Relaxed structures: P4/nmm SrTiN2(001) on F-43m InP(100)

5 cells of SrTiN2(001) on 4 of InP(100), with [2-10] along [01-1]; the film is strained by −4.0% and −4.0% in the plane and +3.9% along its normal. The learned potential PET-MAD placed the film on the substrate, for up to three pairs of terminations. DFT then relaxed up to 6 Å on each side of the interface, with the rest of the substrate held and the rest of the film rigid, and the same atoms of each slab alone.

The strained slab of P4/nmm SrTiN2(001) alone (60 N, 30 Sr and 30 Ti atoms), relaxed in r2SCAN+rVV10:
120
Lattice="0 8.3241 0 -8.3241 0 0 0 0 35.84" pbc="T T F"
Sr -0.749 1.617 7.187
Sr -5.743 3.281 7.187
Sr -2.413 4.946 7.187
Sr -7.408 6.611 7.187
Sr -4.078 8.276 7.187
N -6.575 0.784 7.396
N -3.246 2.449 7.396
N -8.24 4.114 7.396
N -4.911 5.779 7.396
N -1.581 7.444 7.396
Ti -6.575 0.784 9.231
Ti -3.246 2.449 9.231
Ti -8.24 4.114 9.231
Ti -4.911 5.779 9.231
Ti -1.581 7.444 9.231
N -2.413 0.784 9.945
N -4.911 1.617 9.945
N -7.408 2.449 9.945
N -1.581 3.282 9.945
N -4.078 4.114 9.945
N -6.575 4.947 9.945
N -0.749 5.779 9.945
N -3.246 6.611 9.945
N -5.743 7.444 9.945
N -8.24 8.276 9.945
Ti -0.749 1.617 10.656
Ti -5.743 3.282 10.656
Ti -2.413 4.947 10.656
Ti -7.408 6.611 10.656
Ti -4.078 8.276 10.656
N -0.749 1.617 12.499
N -5.743 3.281 12.499
N -2.414 4.946 12.499
N -7.408 6.611 12.499
N -4.079 8.276 12.499
Sr -6.575 0.785 12.677
Sr -3.245 2.45 12.677
Sr -8.24 4.115 12.677
Sr -4.91 5.78 12.677
Sr -1.58 7.445 12.677
Sr -0.747 1.618 15.174
Sr -5.742 3.283 15.174
Sr -2.412 4.947 15.174
Sr -7.407 6.612 15.174
Sr -4.077 8.277 15.174
N -6.575 0.784 15.353
N -3.245 2.449 15.353
N -8.24 4.114 15.353
N -4.91 5.779 15.353
N -1.581 7.443 15.353
Ti -6.575 0.784 17.203
Ti -3.246 2.449 17.203
Ti -8.24 4.114 17.203
Ti -4.91 5.779 17.203
Ti -1.581 7.443 17.203
N -2.414 0.782 17.923
N -4.91 1.615 17.916
N -7.408 2.447 17.923
N -1.581 3.28 17.916
N -4.079 4.112 17.923
N -6.575 4.945 17.916
N -0.749 5.777 17.923
N -3.246 6.609 17.916
N -5.744 7.442 17.923
N -8.24 8.274 17.916
Ti -0.749 1.617 18.637
Ti -5.743 3.282 18.637
Ti -2.413 4.946 18.637
Ti -7.408 6.611 18.637
Ti -4.078 8.276 18.637
N -0.749 1.617 20.487
N -5.743 3.281 20.487
N -2.414 4.946 20.487
N -7.408 6.611 20.487
N -4.079 8.276 20.487
Sr -6.575 0.785 20.665
Sr -3.245 2.45 20.665
Sr -8.24 4.115 20.665
Sr -4.91 5.78 20.665
Sr -1.58 7.445 20.665
Sr -0.747 1.618 23.162
Sr -5.742 3.283 23.162
Sr -2.412 4.947 23.162
Sr -7.407 6.612 23.162
Sr -4.077 8.277 23.162
N -6.575 0.784 23.341
N -3.245 2.449 23.341
N -8.24 4.114 23.341
N -4.91 5.779 23.341
N -1.581 7.443 23.341
Ti -6.575 0.785 25.19
Ti -3.246 2.45 25.19
Ti -8.24 4.114 25.19
Ti -4.91 5.779 25.19
Ti -1.581 7.444 25.19
N -2.415 0.783 25.894
N -4.911 1.615 25.89
N -7.41 2.448 25.894
N -1.581 3.28 25.89
N -4.08 4.113 25.894
N -6.576 4.945 25.89
N -0.75 5.777 25.894
N -3.246 6.61 25.89
N -5.745 7.442 25.894
N -8.241 8.275 25.89
Ti -0.749 1.616 26.611
Ti -5.744 3.281 26.611
Ti -2.414 4.946 26.611
Ti -7.408 6.61 26.611
Ti -4.079 8.275 26.611
N -0.749 1.612 28.449
N -5.744 3.276 28.449
N -2.414 4.941 28.449
N -7.408 6.606 28.449
N -4.079 8.271 28.449
Sr -6.571 0.784 28.733
Sr -3.241 2.449 28.733
Sr -8.236 4.114 28.733
Sr -4.906 5.779 28.733
Sr -1.577 7.444 28.733

The interface (32 In, 60 N, 32 P, 30 Sr and 30 Ti atoms), relaxed in r2SCAN+rVV10:
184
Lattice="0 8.3241 0 -8.3241 0 0 0 0 61.44" pbc="T T F"
P -4.158 2.026 6.519
P -8.32 6.188 6.519
In -5.768 2.087 8.341
In -1.606 6.25 8.341
In -2.56 2.091 8.352
In -6.722 6.253 8.352
P -2.081 0.005 9.749
P -6.243 4.167 9.749
P -6.248 0.008 9.753
P -2.086 4.17 9.753
In -0.003 0.025 11.248
In -0.002 4.137 11.244
In -4.165 4.187 11.248
In -4.164 8.3 11.244
P -4.162 2.081 12.712
P 0 2.081 12.712
P -4.162 6.243 12.712
P 0 6.243 12.712
In -6.243 2.081 14.184
In -2.081 2.081 14.184
In -6.243 6.243 14.184
In -2.081 6.243 14.184
P -6.243 0 15.655
P -2.081 0 15.655
P -6.243 4.162 15.655
P -2.081 4.162 15.655
In -4.162 0 17.127
In 0 0 17.127
In -4.162 4.162 17.127
In 0 4.162 17.127
P -4.162 2.081 18.598
P 0 2.081 18.598
P -4.162 6.243 18.598
P 0 6.243 18.598
In -6.243 2.081 20.07
In -2.081 2.081 20.07
In -6.243 6.243 20.07
In -2.081 6.243 20.07
P -6.243 0 21.541
P -2.081 0 21.541
P -6.243 4.162 21.541
P -2.081 4.162 21.541
In -4.162 0 23.013
In 0 0 23.013
In -4.162 4.162 23.013
In 0 4.162 23.013
P -4.162 2.081 24.484
P 0 2.081 24.484
P -4.162 6.243 24.484
P 0 6.243 24.484
In -6.23 2.058 25.986
In -2.089 2.068 25.957
In -6.263 6.277 25.999
In -2.068 6.286 25.957
P -1.948 0.026 27.444
P -2.086 4.17 27.395
P -6.334 0.025 27.527
P -6.286 4.151 27.489
In -4.111 7.944 28.648
In -4.152 4.715 28.764
In -0.07 3.822 28.946
In -0.037 8.127 29.301
P -0.437 2.011 30.552
P -3.81 6.397 30.569
Sr -1.014 6.332 32.901
Sr -5.953 7.984 32.924
Sr -2.543 1.392 32.983
Sr -7.616 2.997 33.169
Sr -4.316 4.712 33.151
N -0.124 0.43 33.546
N -5.085 2.163 33.487
N -1.819 3.891 33.538
N -6.828 5.541 33.511
N -3.44 7.238 33.543
Ti -0.125 0.487 35.347
Ti -5.104 2.168 35.312
Ti -1.8 3.867 35.345
Ti -6.811 5.536 35.327
Ti -3.452 7.206 35.348
N -5.959 3.85 36.026
N -4.281 0.53 36.126
N -6.777 1.352 36.069
N -0.95 2.187 36.063
N -3.462 3.026 36.096
N -0.131 4.682 36.109
N -2.642 5.523 36.106
N -5.13 6.354 36.066
N -1.792 8.016 36.135
N -7.622 7.176 36.152
Ti -2.617 1.364 36.786
Ti -7.615 3.016 36.773
Ti -4.303 4.688 36.776
Ti -0.968 6.346 36.794
Ti -5.952 8.016 36.785
N -2.627 1.356 38.631
N -7.621 3.021 38.631
N -4.291 4.685 38.631
N -0.962 6.35 38.631
N -5.956 8.015 38.631
Sr -0.128 0.524 38.808
Sr -5.123 2.189 38.808
Sr -1.793 3.854 38.808
Sr -6.788 5.519 38.808
Sr -3.458 7.184 38.808
Sr -2.625 1.357 41.305
Sr -7.62 3.022 41.305
Sr -4.29 4.686 41.305
Sr -0.96 6.351 41.305
Sr -5.955 8.016 41.305
N -0.129 0.523 41.485
N -5.123 2.188 41.485
N -1.794 3.853 41.485
N -6.788 5.518 41.485
N -3.458 7.182 41.485
Ti -0.129 0.523 43.334
Ti -5.123 2.188 43.334
Ti -1.794 3.853 43.334
Ti -6.788 5.518 43.334
Ti -3.458 7.182 43.334
N -6.788 1.354 44.048
N -3.458 3.019 44.048
N -0.129 4.684 44.048
N -5.123 6.348 44.048
N -1.794 8.013 44.048
N -4.292 0.521 44.054
N -0.962 2.186 44.054
N -5.956 3.851 44.054
N -2.627 5.516 44.054
N -7.621 7.181 44.054
Ti -2.626 1.356 44.769
Ti -7.621 3.021 44.769
Ti -4.291 4.686 44.769
Ti -0.961 6.35 44.769
Ti -5.956 8.015 44.769
N -2.627 1.356 46.619
N -7.621 3.021 46.619
N -4.291 4.685 46.619
N -0.962 6.35 46.619
N -5.956 8.015 46.619
Sr -0.128 0.524 46.796
Sr -5.123 2.189 46.796
Sr -1.793 3.854 46.796
Sr -6.788 5.519 46.796
Sr -3.458 7.184 46.796
Sr -2.625 1.357 49.293
Sr -7.62 3.022 49.293
Sr -4.29 4.686 49.293
Sr -0.96 6.351 49.293
Sr -5.955 8.016 49.293
N -0.129 0.523 49.473
N -5.123 2.188 49.473
N -1.794 3.853 49.473
N -6.788 5.518 49.473
N -3.458 7.182 49.473
Ti -0.129 0.524 51.322
Ti -5.123 2.189 51.322
Ti -1.794 3.854 51.322
Ti -6.788 5.518 51.322
Ti -3.458 7.183 51.322
N -4.293 0.522 52.025
N -6.789 1.354 52.022
N -0.963 2.187 52.025
N -3.459 3.019 52.022
N -5.957 3.852 52.025
N -0.129 4.684 52.022
N -2.628 5.516 52.025
N -5.124 6.349 52.022
N -7.622 7.181 52.025
N -1.794 8.014 52.022
Ti -2.627 1.355 52.743
Ti -7.621 3.02 52.743
Ti -4.292 4.685 52.743
Ti -0.962 6.349 52.743
Ti -5.956 8.014 52.743
N -2.627 1.351 54.581
N -7.621 3.015 54.581
N -4.292 4.68 54.581
N -0.962 6.345 54.581
N -5.956 8.01 54.581
Sr -0.125 0.523 54.864
Sr -5.119 2.188 54.864
Sr -1.789 3.853 54.864
Sr -6.784 5.518 54.864
Sr -3.454 7.182 54.864
